Relaxed crystal structures

TaNi2Rh (Amm2), relaxed in r2SCAN+rVV10:
{"group": "Amm2", "cell": {"a": 4.232, "b": 5.335, "c": 9.049}, "sites": [["Ta", "2a", 0, 0, 0], ["Ta", "2b", 0.5, 0, 0.3307], ["Ni", "2a", 0, 0, 0.5023], ["Ni", "2b", 0.5, 0, 0.8298], ["Ni", "4d", 0, 0.2393, 0.7535], ["Rh", "4e", 0.5, 0.2418, 0.5862]]}

TaNiAs (Pnma), relaxed in LDA:
{"group": "Pnma", "cell": {"a": 6.2, "b": 3.645, "c": 7.168}, "sites": [["Ta", "4c", 0.0144, 0.25, 0.1641], ["Ni", "4c", 0.167, 0.25, 0.5784], ["As", "4c", 0.2936, 0.25, 0.8834]]}

TaNi6In (P4/mmm), relaxed in r2SCAN+rVV10:
{"group": "P4/mmm", "cell": {"a": 3.648, "c": 7.292}, "sites": [["Ta", "1a", 0, 0, 0], ["Ni", "1c", 0.5, 0.5, 0], ["Ni", "1d", 0.5, 0.5, 0.5], ["Ni", "4i", 0, 0.5, 0.2406], ["In", "1b", 0, 0, 0.5]]}

TaNi6In (P63/mmc), relaxed in r2SCAN+rVV10:
{"group": "P6_3/mmc", "cell": {"a": 5.157, "c": 8.378}, "sites": [["Ta", "2a", 0, 0, 0], ["In", "2c", "1/3", "2/3", 0.25], ["Ni", "6g", 0.5, 0, 0], ["Ni", "6h", 0.8265, 0.653, 0.25]]}

TaNi4Al3 (R-3m), relaxed in r2SCAN+rVV10:
{"group": "R-3m", "cell": {"a": 4.101, "c": 20.388}, "sites": [["Ta", "3a", 0, 0, 0], ["Ni", "6c", 0, 0, 0.1251], ["Ni", "6c", 0, 0, 0.3785], ["Al", "3b", 0, 0, 0.5], ["Al", "6c", 0, 0, 0.2483]]}

TaNi4Al3 (P4/mmm), relaxed in r2SCAN+rVV10:
{"group": "P4/mmm", "cell": {"a": 4.153, "c": 5.764}, "sites": [["Ta", "1a", 0, 0, 0], ["Al", "1c", 0.5, 0.5, 0], ["Al", "1b", 0, 0, 0.5], ["Al", "1d", 0.5, 0.5, 0.5], ["Ni", "4i", 0, 0.5, 0.2497]]}

TaNi2Rh (I4/mmm), relaxed in r2SCAN+rVV10:
{"group": "I4/mmm", "cell": {"a": 3.688, "c": 7.509}, "sites": [["Ta", "2a", 0, 0, 0], ["Rh", "2b", 0, 0, 0.5], ["Ni", "4d", 0, 0.5, 0.25]]}
